Relaxed crystal structures

NiCoCl4 (Imma), relaxed in r2SCAN+U:
{"group": "Imma", "cell": {"a": 7.04, "b": 7.094, "c": 10.048}, "sites": [["Co", "4a", 0, 0, 0], ["Ni", "4c", 0.25, 0.25, 0.25], ["Cl", "8h", 0, 0.0166, 0.2438], ["Cl", "8i", 0.2415, 0.25, 0.0094]]}

NiCoCl4 (P2/m), relaxed in r2SCAN+U:
{"group": "P2/m", "cell": {"a": 5.59, "b": 3.602, "c": 5.917, "beta": 89.64}, "sites": [["Co", "1a", 0, 0, 0], ["Ni", "1h", 0.5, 0.5, 0.5], ["Cl", "2m", 0.2759, 0, 0.3355], ["Cl", "2n", 0.7719, 0.5, 0.1688]]}

CoFeCl4 (Imma), relaxed in r2SCAN+U:
{"group": "Imma", "cell": {"a": 7.273, "b": 7.135, "c": 10.191}, "sites": [["Co", "4a", 0, 0, 0], ["Fe", "4c", 0.25, 0.25, 0.25], ["Cl", "8h", 0, 0.0105, 0.2403], ["Cl", "8i", 0.2354, 0.25, 0.0064]]}

Ni2CoCl6 (P-31m), relaxed in r2SCAN+U:
{"group": "P-31m", "cell": {"a": 6.093, "c": 6.027}, "sites": [["Co", "1a", 0, 0, 0], ["Ni", "2c", "1/3", "2/3", 0], ["Cl", "6k", 0.3381, 0, 0.2203]]}
